Relaxed structures from a DFT study of these cases:
- a 2-atom Cu cluster on bare ZrN(100)
- a single Cu adatom on bare ZrN(100)
- a 3-atom Cu cluster on bare ZrN(100)
- a 4-atom Cu cluster on bare ZrN(100)
- a 5-atom Cu cluster on bare ZrN(100)
- a 6-atom Cu cluster on bare ZrN(100)

They can include metastable forms and reference structures, such as a clean host or a free molecule. Learned potentials proposed many of the starting structures, and made any amorphous part.

A slab (Cu4N52Zr52), relaxed in r2SCAN+rVV10 with the first 52 atoms held:
108
Lattice="11.6696 0 0 0 11.6696 0 0 0 25.4" pbc="T T F"
N 0 0 2
Zr 2.244 0.449 2
N 4.488 0.898 2
Zr 6.732 1.346 2
N 8.977 1.795 2
Zr 11.221 2.244 2
N 1.795 2.693 2
Zr 4.04 3.142 2
N 6.284 3.591 2
Zr 8.528 4.04 2
N 10.772 4.488 2
Zr 1.346 4.937 2
N 3.591 5.386 2
Zr 5.835 5.835 2
N 8.079 6.284 2
Zr 10.323 6.732 2
N 0.898 7.181 2
Zr 3.142 7.63 2
N 5.386 8.079 2
Zr 7.63 8.528 2
N 9.874 8.977 2
Zr 0.449 9.425 2
N 2.693 9.874 2
Zr 4.937 10.323 2
N 7.181 10.772 2
Zr 9.425 11.221 2
Zr 0 0 4.289
N 2.244 0.449 4.289
Zr 4.488 0.898 4.289
N 6.732 1.346 4.289
Zr 8.977 1.795 4.289
N 11.221 2.244 4.289
Zr 1.795 2.693 4.289
N 4.04 3.142 4.289
Zr 6.284 3.591 4.289
N 8.528 4.04 4.289
Zr 10.772 4.488 4.289
N 1.346 4.937 4.289
Zr 3.591 5.386 4.289
N 5.835 5.835 4.289
Zr 8.079 6.284 4.289
N 10.323 6.732 4.289
Zr 0.898 7.181 4.289
N 3.142 7.63 4.289
Zr 5.386 8.079 4.289
N 7.63 8.528 4.289
Zr 9.874 8.977 4.289
N 0.449 9.425 4.289
Zr 2.693 9.874 4.289
N 4.937 10.323 4.289
Zr 7.181 10.772 4.289
N 9.425 11.221 4.289
Zr 2.23 0.446 6.573
N 4.49 0.896 6.612
Zr 6.749 1.345 6.574
Zr 11.212 2.228 6.573
N 1.787 2.689 6.626
Zr 4.04 3.144 6.577
N 6.287 3.583 6.621
Zr 8.53 4.025 6.574
N 10.771 4.482 6.621
Zr 1.349 4.935 6.58
N 3.59 5.383 6.608
Zr 5.831 5.832 6.577
N 8.08 6.282 6.608
Zr 10.324 6.735 6.573
N 0.895 7.189 6.612
Zr 3.141 7.627 6.579
N 5.391 8.079 6.609
Zr 7.633 8.535 6.574
Zr 0.441 9.437 6.576
N 2.689 9.876 6.616
Zr 4.938 10.32 6.575
Zr 9.432 11.231 6.588
N 11.667 0.002 6.658
N 8.978 1.793 6.657
N 9.874 8.984 6.654
N 7.189 10.774 6.655
Zr 4.476 0.901 8.771
N 6.714 1.348 8.842
N 11.228 2.272 8.81
Zr 1.796 2.699 8.795
Zr 6.277 3.59 8.79
Zr 10.777 4.501 8.787
Zr 3.59 5.383 8.777
Zr 8.074 6.272 8.77
Zr 0.906 7.177 8.775
Zr 5.385 8.069 8.774
Zr 2.705 9.868 8.783
N 9.433 11.23 8.754
Zr 0.063 0.009 8.934
N 2.255 0.45 8.885
Zr 8.972 1.859 8.937
N 4.042 3.141 8.914
N 8.524 4.05 8.884
N 1.35 4.932 8.917
N 5.832 5.833 8.913
N 10.324 6.737 8.919
N 3.14 7.623 8.916
N 7.618 8.512 8.862
Zr 9.879 8.925 8.852
N 0.461 9.414 8.856
N 4.942 10.322 8.918
Zr 7.132 10.764 8.852
Cu 9.342 11.077 10.597
Cu 11.197 0.353 11.643
Cu 8.993 1.439 11.684
Cu 9.283 10.885 12.785

A slab (Cu4N52Zr52), relaxed in r2SCAN+rVV10 with the first 52 atoms held:
108
Lattice="11.6696 0 0 0 11.6696 0 0 0 25.4" pbc="T T F"
N 0 0 2
Zr 2.244 0.449 2
N 4.488 0.898 2
Zr 6.732 1.346 2
N 8.977 1.795 2
Zr 11.221 2.244 2
N 1.795 2.693 2
Zr 4.04 3.142 2
N 6.284 3.591 2
Zr 8.528 4.04 2
N 10.772 4.488 2
Zr 1.346 4.937 2
N 3.591 5.386 2
Zr 5.835 5.835 2
N 8.079 6.284 2
Zr 10.323 6.732 2
N 0.898 7.181 2
Zr 3.142 7.63 2
N 5.386 8.079 2
Zr 7.63 8.528 2
N 9.874 8.977 2
Zr 0.449 9.425 2
N 2.693 9.874 2
Zr 4.937 10.323 2
N 7.181 10.772 2
Zr 9.425 11.221 2
Zr 0 0 4.289
N 2.244 0.449 4.289
Zr 4.488 0.898 4.289
N 6.732 1.346 4.289
Zr 8.977 1.795 4.289
N 11.221 2.244 4.289
Zr 1.795 2.693 4.289
N 4.04 3.142 4.289
Zr 6.284 3.591 4.289
N 8.528 4.04 4.289
Zr 10.772 4.488 4.289
N 1.346 4.937 4.289
Zr 3.591 5.386 4.289
N 5.835 5.835 4.289
Zr 8.079 6.284 4.289
N 10.323 6.732 4.289
Zr 0.898 7.181 4.289
N 3.142 7.63 4.289
Zr 5.386 8.079 4.289
N 7.63 8.528 4.289
Zr 9.874 8.977 4.289
N 0.449 9.425 4.289
Zr 2.693 9.874 4.289
N 4.937 10.323 4.289
Zr 7.181 10.772 4.289
N 9.425 11.221 4.289
N 0.002 0.002 6.646
Zr 2.236 0.439 6.573
N 4.489 0.896 6.617
Zr 6.745 1.339 6.578
Zr 11.218 2.232 6.572
N 1.791 2.689 6.614
Zr 4.042 3.145 6.581
N 6.286 3.582 6.607
Zr 8.526 4.032 6.578
N 10.772 4.488 6.614
Zr 1.348 4.945 6.578
N 3.589 5.394 6.608
Zr 5.833 5.832 6.581
N 8.083 6.288 6.614
Zr 10.326 6.745 6.572
Zr 3.129 7.638 6.578
N 5.385 8.08 6.617
Zr 7.638 8.538 6.573
N 9.872 8.975 6.646
Zr 0.442 9.43 6.592
Zr 4.937 10.323 6.575
Zr 9.432 11.216 6.593
N 8.98 1.788 6.664
N 0.894 7.189 6.664
N 2.688 9.874 6.665
N 7.187 10.773 6.665
N 0.43 9.437 8.739
N 9.443 11.21 8.74
Zr 4.486 0.909 8.783
Zr 1.806 2.714 8.783
Zr 6.278 3.591 8.781
Zr 10.772 4.489 8.781
Zr 3.596 5.386 8.781
Zr 8.068 6.263 8.783
Zr 5.389 8.068 8.783
Zr 0.039 0.055 8.93
N 2.26 0.471 8.861
N 6.724 1.356 8.873
Zr 8.976 1.822 8.881
N 11.23 2.263 8.861
N 4.047 3.142 8.93
N 8.528 4.028 8.931
N 1.346 4.949 8.931
N 5.827 5.834 8.93
N 10.314 6.714 8.861
Zr 0.898 7.155 8.882
N 3.151 7.62 8.872
N 7.614 8.506 8.861
Zr 9.835 8.922 8.93
Zr 2.723 9.881 8.88
N 4.937 10.323 8.934
Zr 7.151 10.765 8.879
Cu 0.495 9.4 10.678
Cu 9.385 11.243 10.678
Cu 10.082 9.277 11.726
Cu 11.468 11.366 11.727

A slab (Cu4N52Zr52), relaxed in r2SCAN+rVV10 with the first 52 atoms held:
108
Lattice="11.6696 0 0 0 11.6696 0 0 0 25.4" pbc="T T F"
N 0 0 2
Zr 2.244 0.449 2
N 4.488 0.898 2
Zr 6.732 1.346 2
N 8.977 1.795 2
Zr 11.221 2.244 2
N 1.795 2.693 2
Zr 4.04 3.142 2
N 6.284 3.591 2
Zr 8.528 4.04 2
N 10.772 4.488 2
Zr 1.346 4.937 2
N 3.591 5.386 2
Zr 5.835 5.835 2
N 8.079 6.284 2
Zr 10.323 6.732 2
N 0.898 7.181 2
Zr 3.142 7.63 2
N 5.386 8.079 2
Zr 7.63 8.528 2
N 9.874 8.977 2
Zr 0.449 9.425 2
N 2.693 9.874 2
Zr 4.937 10.323 2
N 7.181 10.772 2
Zr 9.425 11.221 2
Zr 0 0 4.289
N 2.244 0.449 4.289
Zr 4.488 0.898 4.289
N 6.732 1.346 4.289
Zr 8.977 1.795 4.289
N 11.221 2.244 4.289
Zr 1.795 2.693 4.289
N 4.04 3.142 4.289
Zr 6.284 3.591 4.289
N 8.528 4.04 4.289
Zr 10.772 4.488 4.289
N 1.346 4.937 4.289
Zr 3.591 5.386 4.289
N 5.835 5.835 4.289
Zr 8.079 6.284 4.289
N 10.323 6.732 4.289
Zr 0.898 7.181 4.289
N 3.142 7.63 4.289
Zr 5.386 8.079 4.289
N 7.63 8.528 4.289
Zr 9.874 8.977 4.289
N 0.449 9.425 4.289
Zr 2.693 9.874 4.289
N 4.937 10.323 4.289
Zr 7.181 10.772 4.289
N 9.425 11.221 4.289
N 0.009 0 6.636
Zr 2.245 0.449 6.556
N 4.488 0.897 6.611
Zr 6.739 1.345 6.575
N 8.98 1.794 6.646
Zr 11.211 2.237 6.587
N 1.79 2.693 6.642
Zr 4.04 3.147 6.579
N 6.284 3.589 6.604
Zr 8.524 4.032 6.575
N 10.767 4.485 6.648
Zr 1.344 4.938 6.575
N 3.584 5.385 6.604
Zr 5.828 5.834 6.585
N 8.078 6.281 6.607
Zr 10.318 6.739 6.569
N 0.89 7.184 6.648
Zr 3.14 7.625 6.579
N 5.384 8.081 6.605
Zr 7.63 8.532 6.579
N 9.873 8.979 6.648
Zr 0.437 9.424 6.589
N 2.69 9.872 6.644
Zr 4.94 10.321 6.571
N 7.185 10.774 6.645
Zr 9.431 11.222 6.593
N 2.289 0.46 8.817
Zr 4.487 0.906 8.781
N 11.234 2.28 8.785
Zr 1.827 2.707 8.836
Zr 6.265 3.604 8.78
Zr 10.749 4.507 8.829
Zr 3.598 5.388 8.783
Zr 8.054 6.273 8.777
Zr 0.898 7.157 8.833
Zr 5.386 8.064 8.783
N 0.477 9.395 8.785
Zr 2.732 9.875 8.837
Zr 7.138 10.76 8.83
N 9.37 11.211 8.805
Zr 0.111 0.021 8.894
N 6.731 1.348 8.909
Zr 8.922 1.804 8.884
N 4.038 3.143 8.932
N 8.506 4.044 8.887
N 1.341 4.945 8.908
N 5.824 5.834 8.938
N 10.308 6.715 8.887
N 3.137 7.623 8.909
N 7.619 8.526 8.914
Zr 9.823 8.945 8.884
N 4.932 10.321 8.928
Cu 11.018 1.93 10.711
Cu 0.144 9.635 10.709
Cu 9.861 11.303 10.746
Cu 0.285 0.056 11.74

A slab (Cu4N52Zr52), relaxed in r2SCAN+rVV10 with the first 52 atoms held:
108
Lattice="11.6696 0 0 0 11.6696 0 0 0 25.4" pbc="T T F"
N 0 0 2
Zr 2.244 0.449 2
N 4.488 0.898 2
Zr 6.732 1.346 2
N 8.977 1.795 2
Zr 11.221 2.244 2
N 1.795 2.693 2
Zr 4.04 3.142 2
N 6.284 3.591 2
Zr 8.528 4.04 2
N 10.772 4.488 2
Zr 1.346 4.937 2
N 3.591 5.386 2
Zr 5.835 5.835 2
N 8.079 6.284 2
Zr 10.323 6.732 2
N 0.898 7.181 2
Zr 3.142 7.63 2
N 5.386 8.079 2
Zr 7.63 8.528 2
N 9.874 8.977 2
Zr 0.449 9.425 2
N 2.693 9.874 2
Zr 4.937 10.323 2
N 7.181 10.772 2
Zr 9.425 11.221 2
Zr 0 0 4.289
N 2.244 0.449 4.289
Zr 4.488 0.898 4.289
N 6.732 1.346 4.289
Zr 8.977 1.795 4.289
N 11.221 2.244 4.289
Zr 1.795 2.693 4.289
N 4.04 3.142 4.289
Zr 6.284 3.591 4.289
N 8.528 4.04 4.289
Zr 10.772 4.488 4.289
N 1.346 4.937 4.289
Zr 3.591 5.386 4.289
N 5.835 5.835 4.289
Zr 8.079 6.284 4.289
N 10.323 6.732 4.289
Zr 0.898 7.181 4.289
N 3.142 7.63 4.289
Zr 5.386 8.079 4.289
N 7.63 8.528 4.289
Zr 9.874 8.977 4.289
N 0.449 9.425 4.289
Zr 2.693 9.874 4.289
N 4.937 10.323 4.289
Zr 7.181 10.772 4.289
N 9.425 11.221 4.289
Zr 2.236 0.435 6.578
N 4.479 0.895 6.606
Zr 6.728 1.348 6.581
N 8.978 1.796 6.618
Zr 11.221 2.244 6.572
N 1.794 2.692 6.618
Zr 4.043 3.14 6.582
N 6.293 3.593 6.606
Zr 8.536 4.054 6.577
Zr 1.335 4.946 6.572
N 3.586 5.391 6.614
Zr 5.842 5.833 6.578
Zr 10.328 6.739 6.594
N 0.9 7.179 6.646
Zr 3.13 7.633 6.571
N 5.386 8.079 6.616
Zr 7.643 8.524 6.571
N 9.872 8.979 6.645
Zr 0.444 9.419 6.595
Zr 4.93 10.325 6.577
N 7.186 10.767 6.614
Zr 9.437 11.211 6.572
N 10.771 4.493 6.664
N 8.087 6.287 6.662
N 2.686 9.871 6.663
N 0 11.665 6.665
N 10.338 6.755 8.739
N 0.436 9.405 8.742
Zr 4.491 0.905 8.781
Zr 8.962 1.792 8.783
Zr 1.81 2.696 8.783
Zr 6.28 3.584 8.781
Zr 3.613 5.374 8.782
Zr 5.387 8.079 8.781
Zr 7.159 10.784 8.782
Zr 11.662 0.031 8.882
N 2.252 0.458 8.871
N 6.733 1.353 8.931
N 11.22 2.243 8.933
N 4.039 3.135 8.932
N 8.518 4.029 8.869
Zr 10.779 4.457 8.882
N 1.367 4.921 8.86
N 5.846 5.836 8.932
Zr 8.051 6.282 8.883
Zr 0.947 7.143 8.931
N 3.161 7.622 8.86
N 7.611 8.536 8.86
Zr 9.822 9.012 8.934
Zr 2.721 9.875 8.883
N 4.926 10.321 8.932
N 9.405 11.238 8.859
Cu 10.285 6.67 10.68
Cu 0.479 9.48 10.68
Cu 0.587 7.386 11.714
Cu 10.172 8.765 11.711

A slab (Cu4N52Zr52), relaxed in r2SCAN+rVV10 with the first 52 atoms held:
108
Lattice="11.6696 0 0 0 11.6696 0 0 0 25.4" pbc="T T F"
N 0 0 2
Zr 2.244 0.449 2
N 4.488 0.898 2
Zr 6.732 1.346 2
N 8.977 1.795 2
Zr 11.221 2.244 2
N 1.795 2.693 2
Zr 4.04 3.142 2
N 6.284 3.591 2
Zr 8.528 4.04 2
N 10.772 4.488 2
Zr 1.346 4.937 2
N 3.591 5.386 2
Zr 5.835 5.835 2
N 8.079 6.284 2
Zr 10.323 6.732 2
N 0.898 7.181 2
Zr 3.142 7.63 2
N 5.386 8.079 2
Zr 7.63 8.528 2
N 9.874 8.977 2
Zr 0.449 9.425 2
N 2.693 9.874 2
Zr 4.937 10.323 2
N 7.181 10.772 2
Zr 9.425 11.221 2
Zr 0 0 4.289
N 2.244 0.449 4.289
Zr 4.488 0.898 4.289
N 6.732 1.346 4.289
Zr 8.977 1.795 4.289
N 11.221 2.244 4.289
Zr 1.795 2.693 4.289
N 4.04 3.142 4.289
Zr 6.284 3.591 4.289
N 8.528 4.04 4.289
Zr 10.772 4.488 4.289
N 1.346 4.937 4.289
Zr 3.591 5.386 4.289
N 5.835 5.835 4.289
Zr 8.079 6.284 4.289
N 10.323 6.732 4.289
Zr 0.898 7.181 4.289
N 3.142 7.63 4.289
Zr 5.386 8.079 4.289
N 7.63 8.528 4.289
Zr 9.874 8.977 4.289
N 0.449 9.425 4.289
Zr 2.693 9.874 4.289
N 4.937 10.323 4.289
Zr 7.181 10.772 4.289
N 9.425 11.221 4.289
Zr 2.23 0.446 6.573
N 4.492 0.898 6.611
Zr 6.752 1.344 6.572
Zr 11.21 2.224 6.571
N 1.787 2.688 6.626
Zr 4.04 3.141 6.582
N 6.288 3.583 6.619
Zr 8.532 4.024 6.576
N 10.774 4.479 6.618
Zr 1.347 4.935 6.585
N 3.59 5.383 6.603
Zr 5.832 5.832 6.581
N 8.079 6.284 6.607
Zr 10.323 6.734 6.575
N 0.894 7.189 6.609
Zr 3.141 7.627 6.583
N 5.393 8.08 6.607
Zr 7.635 8.537 6.574
Zr 0.438 9.439 6.577
N 2.685 9.873 6.613
Zr 4.936 10.322 6.578
Zr 9.434 11.233 6.589
N 0 0.001 6.662
N 8.977 1.795 6.662
N 9.871 8.983 6.659
N 7.188 10.774 6.661
Zr 4.472 0.9 8.777
N 6.718 1.346 8.836
N 11.225 2.268 8.805
Zr 1.8 2.701 8.803
Zr 6.274 3.593 8.796
Zr 10.778 4.505 8.79
Zr 3.59 5.383 8.784
Zr 8.073 6.268 8.775
Zr 0.91 7.173 8.781
Zr 5.381 8.066 8.779
Zr 2.709 9.866 8.787
N 9.433 11.229 8.753
Zr 0.066 0.01 8.948
N 2.251 0.449 8.895
N 4.042 3.139 8.93
N 8.526 4.045 8.896
N 1.349 4.93 8.934
N 5.834 5.834 8.929
N 10.323 6.74 8.933
N 3.138 7.624 8.931
N 7.619 8.515 8.858
Zr 9.881 8.92 8.859
N 0.457 9.417 8.857
N 4.946 10.323 8.935
Zr 7.126 10.765 8.861
Zr 8.975 1.863 8.952
Cu 9.342 11.072 10.603
Cu 11.172 0.431 11.63
Cu 8.935 1.432 11.687
Cu 9.325 10.916 12.806

A slab (Cu4N52Zr52), relaxed in RPBE with the first 52 atoms held:
108
Lattice="11.6696 0 0 0 11.6696 0 0 0 25.4" pbc="T T F"
N 0 0 2
Zr 2.244 0.449 2
N 4.488 0.898 2
Zr 6.732 1.346 2
N 8.977 1.795 2
Zr 11.221 2.244 2
N 1.795 2.693 2
Zr 4.04 3.142 2
N 6.284 3.591 2
Zr 8.528 4.04 2
N 10.772 4.488 2
Zr 1.346 4.937 2
N 3.591 5.386 2
Zr 5.835 5.835 2
N 8.079 6.284 2
Zr 10.323 6.732 2
N 0.898 7.181 2
Zr 3.142 7.63 2
N 5.386 8.079 2
Zr 7.63 8.528 2
N 9.874 8.977 2
Zr 0.449 9.425 2
N 2.693 9.874 2
Zr 4.937 10.323 2
N 7.181 10.772 2
Zr 9.425 11.221 2
Zr 0 0 4.289
N 2.244 0.449 4.289
Zr 4.488 0.898 4.289
N 6.732 1.346 4.289
Zr 8.977 1.795 4.289
N 11.221 2.244 4.289
Zr 1.795 2.693 4.289
N 4.04 3.142 4.289
Zr 6.284 3.591 4.289
N 8.528 4.04 4.289
Zr 10.772 4.488 4.289
N 1.346 4.937 4.289
Zr 3.591 5.386 4.289
N 5.835 5.835 4.289
Zr 8.079 6.284 4.289
N 10.323 6.732 4.289
Zr 0.898 7.181 4.289
N 3.142 7.63 4.289
Zr 5.386 8.079 4.289
N 7.63 8.528 4.289
Zr 9.874 8.977 4.289
N 0.449 9.425 4.289
Zr 2.693 9.874 4.289
N 4.937 10.323 4.289
Zr 7.181 10.772 4.289
N 9.425 11.221 4.289
Zr 2.238 0.438 6.62
N 4.482 0.896 6.636
Zr 6.73 1.349 6.619
N 8.978 1.795 6.643
Zr 11.221 2.244 6.612
N 1.794 2.693 6.643
Zr 4.042 3.14 6.619
N 6.29 3.593 6.636
Zr 8.534 4.051 6.62
Zr 1.337 4.947 6.615
N 3.587 5.389 6.64
Zr 5.841 5.834 6.617
Zr 10.328 6.74 6.637
Zr 3.13 7.633 6.614
N 5.386 8.079 6.641
Zr 7.643 8.525 6.614
Zr 0.444 9.418 6.638
Zr 4.931 10.324 6.617
N 7.184 10.768 6.64
Zr 9.434 11.211 6.615
N 10.771 4.495 6.691
N 8.087 6.286 6.69
N 0.898 7.18 6.681
N 9.874 8.977 6.681
N 2.685 9.871 6.69
N 0.001 11.663 6.691
Zr 4.49 0.904 8.836
Zr 8.963 1.793 8.836
Zr 1.809 2.696 8.836
Zr 6.282 3.584 8.836
Zr 3.612 5.375 8.836
N 10.335 6.751 8.826
Zr 5.386 8.079 8.834
N 0.438 9.408 8.826
Zr 7.16 10.783 8.836
Zr 11.662 0.035 8.929
Zr 10.779 4.454 8.929
N 1.366 4.921 8.947
Zr 8.048 6.28 8.931
N 3.16 7.622 8.947
N 7.612 8.536 8.947
Zr 2.725 9.877 8.93
N 9.406 11.237 8.946
N 2.253 0.459 8.958
N 6.732 1.353 9.006
N 11.221 2.244 9.017
N 4.04 3.136 9.007
N 8.518 4.029 8.958
N 5.843 5.835 9.012
Zr 0.95 7.144 8.998
Zr 9.821 9.013 8.999
N 4.929 10.323 9.012
Cu 10.279 6.659 10.829
Cu 0.489 9.495 10.828
Cu 0.65 7.347 11.897
Cu 10.117 8.808 11.895

A slab (Cu4N52Zr52), relaxed in PBEsol with the first 52 atoms held:
108
Lattice="11.6696 0 0 0 11.6696 0 0 0 25.4" pbc="T T F"
N 0 0 2
Zr 2.244 0.449 2
N 4.488 0.898 2
Zr 6.732 1.346 2
N 8.977 1.795 2
Zr 11.221 2.244 2
N 1.795 2.693 2
Zr 4.04 3.142 2
N 6.284 3.591 2
Zr 8.528 4.04 2
N 10.772 4.488 2
Zr 1.346 4.937 2
N 3.591 5.386 2
Zr 5.835 5.835 2
N 8.079 6.284 2
Zr 10.323 6.732 2
N 0.898 7.181 2
Zr 3.142 7.63 2
N 5.386 8.079 2
Zr 7.63 8.528 2
N 9.874 8.977 2
Zr 0.449 9.425 2
N 2.693 9.874 2
Zr 4.937 10.323 2
N 7.181 10.772 2
Zr 9.425 11.221 2
Zr 0 0 4.289
N 2.244 0.449 4.289
Zr 4.488 0.898 4.289
N 6.732 1.346 4.289
Zr 8.977 1.795 4.289
N 11.221 2.244 4.289
Zr 1.795 2.693 4.289
N 4.04 3.142 4.289
Zr 6.284 3.591 4.289
N 8.528 4.04 4.289
Zr 10.772 4.488 4.289
N 1.346 4.937 4.289
Zr 3.591 5.386 4.289
N 5.835 5.835 4.289
Zr 8.079 6.284 4.289
N 10.323 6.732 4.289
Zr 0.898 7.181 4.289
N 3.142 7.63 4.289
Zr 5.386 8.079 4.289
N 7.63 8.528 4.289
Zr 9.874 8.977 4.289
N 0.449 9.425 4.289
Zr 2.693 9.874 4.289
N 4.937 10.323 4.289
Zr 7.181 10.772 4.289
N 9.425 11.221 4.289
Zr 11.221 2.244 6.549
Zr 2.238 0.436 6.559
N 4.483 0.896 6.579
Zr 6.73 1.349 6.555
N 8.978 1.796 6.585
N 1.794 2.692 6.585
Zr 4.042 3.139 6.555
N 6.289 3.593 6.579
Zr 8.534 4.053 6.559
N 10.772 4.493 6.625
Zr 1.337 4.946 6.555
N 3.588 5.388 6.584
Zr 5.841 5.833 6.553
N 8.085 6.287 6.625
Zr 10.328 6.739 6.571
N 0.898 7.18 6.614
Zr 3.13 7.632 6.553
N 5.386 8.079 6.583
Zr 7.642 8.526 6.553
N 9.874 8.978 6.614
Zr 0.444 9.418 6.571
N 2.687 9.87 6.625
Zr 4.931 10.325 6.552
N 7.183 10.77 6.584
Zr 9.434 11.212 6.555
N 0 11.665 6.625
Zr 4.488 0.903 8.734
Zr 8.964 1.794 8.734
Zr 1.808 2.695 8.735
Zr 6.284 3.585 8.734
Zr 3.61 5.375 8.736
N 10.331 6.745 8.718
Zr 5.386 8.079 8.732
N 0.442 9.414 8.718
Zr 7.162 10.783 8.736
Zr 11.66 0.035 8.812
Zr 10.781 4.454 8.812
N 1.369 4.916 8.839
Zr 8.046 6.283 8.814
N 3.165 7.621 8.838
N 7.607 8.537 8.838
Zr 2.726 9.875 8.813
N 9.403 11.242 8.838
N 2.254 0.459 8.851
N 6.73 1.353 8.881
N 11.221 2.244 8.887
N 4.042 3.135 8.881
N 8.518 4.029 8.85
N 5.842 5.833 8.884
Zr 0.955 7.141 8.865
Zr 9.816 9.016 8.865
N 4.93 10.325 8.884
Cu 10.297 6.687 10.621
Cu 0.47 9.466 10.62
Cu 0.596 7.381 11.667
Cu 10.171 8.773 11.665

A slab (Cu4N52Zr52), relaxed in RPBE with the first 52 atoms held:
108
Lattice="11.6696 0 0 0 11.6696 0 0 0 25.4" pbc="T T F"
N 0 0 2
Zr 2.244 0.449 2
N 4.488 0.898 2
Zr 6.732 1.346 2
N 8.977 1.795 2
Zr 11.221 2.244 2
N 1.795 2.693 2
Zr 4.04 3.142 2
N 6.284 3.591 2
Zr 8.528 4.04 2
N 10.772 4.488 2
Zr 1.346 4.937 2
N 3.591 5.386 2
Zr 5.835 5.835 2
N 8.079 6.284 2
Zr 10.323 6.732 2
N 0.898 7.181 2
Zr 3.142 7.63 2
N 5.386 8.079 2
Zr 7.63 8.528 2
N 9.874 8.977 2
Zr 0.449 9.425 2
N 2.693 9.874 2
Zr 4.937 10.323 2
N 7.181 10.772 2
Zr 9.425 11.221 2
Zr 0 0 4.289
N 2.244 0.449 4.289
Zr 4.488 0.898 4.289
N 6.732 1.346 4.289
Zr 8.977 1.795 4.289
N 11.221 2.244 4.289
Zr 1.795 2.693 4.289
N 4.04 3.142 4.289
Zr 6.284 3.591 4.289
N 8.528 4.04 4.289
Zr 10.772 4.488 4.289
N 1.346 4.937 4.289
Zr 3.591 5.386 4.289
N 5.835 5.835 4.289
Zr 8.079 6.284 4.289
N 10.323 6.732 4.289
Zr 0.898 7.181 4.289
N 3.142 7.63 4.289
Zr 5.386 8.079 4.289
N 7.63 8.528 4.289
Zr 9.874 8.977 4.289
N 0.449 9.425 4.289
Zr 2.693 9.874 4.289
N 4.937 10.323 4.289
Zr 7.181 10.772 4.289
N 9.425 11.221 4.289
Zr 2.229 0.446 6.614
N 4.491 0.897 6.637
Zr 6.75 1.345 6.614
Zr 11.21 2.226 6.614
Zr 4.04 3.141 6.621
N 6.287 3.584 6.647
Zr 8.531 4.024 6.617
N 10.773 4.48 6.645
Zr 1.347 4.934 6.624
N 3.591 5.383 6.635
Zr 5.833 5.832 6.619
N 8.079 6.283 6.634
Zr 10.324 6.734 6.613
N 0.895 7.187 6.638
Zr 3.141 7.628 6.621
N 5.39 8.079 6.636
Zr 7.634 8.534 6.616
Zr 0.441 9.438 6.619
N 2.687 9.874 6.64
Zr 4.936 10.322 6.616
Zr 9.434 11.232 6.638
N 11.667 0.001 6.695
N 8.978 1.793 6.697
N 1.788 2.689 6.653
N 9.873 8.984 6.688
N 7.189 10.774 6.69
Zr 4.471 0.901 8.829
Zr 10.779 4.506 8.843
Zr 3.59 5.383 8.839
Zr 8.073 6.269 8.828
Zr 0.911 7.172 8.834
Zr 5.381 8.065 8.833
Zr 2.709 9.866 8.841
N 9.431 11.228 8.846
N 6.716 1.346 8.916
N 11.224 2.27 8.883
Zr 1.801 2.703 8.856
Zr 6.274 3.593 8.85
N 7.619 8.514 8.941
Zr 9.882 8.919 8.911
N 0.459 9.416 8.938
Zr 7.125 10.766 8.911
Zr 0.066 0.011 9.012
N 2.253 0.449 8.979
Zr 8.974 1.863 9.021
N 4.042 3.14 9.006
N 8.526 4.047 8.98
N 1.35 4.932 9.009
N 5.834 5.834 9.004
N 10.324 6.737 9.009
N 3.14 7.624 9.006
N 4.942 10.322 9.011
Cu 9.348 11.075 10.745
Cu 11.252 0.424 11.792
Cu 8.934 1.498 11.851
Cu 9.313 10.888 13.019
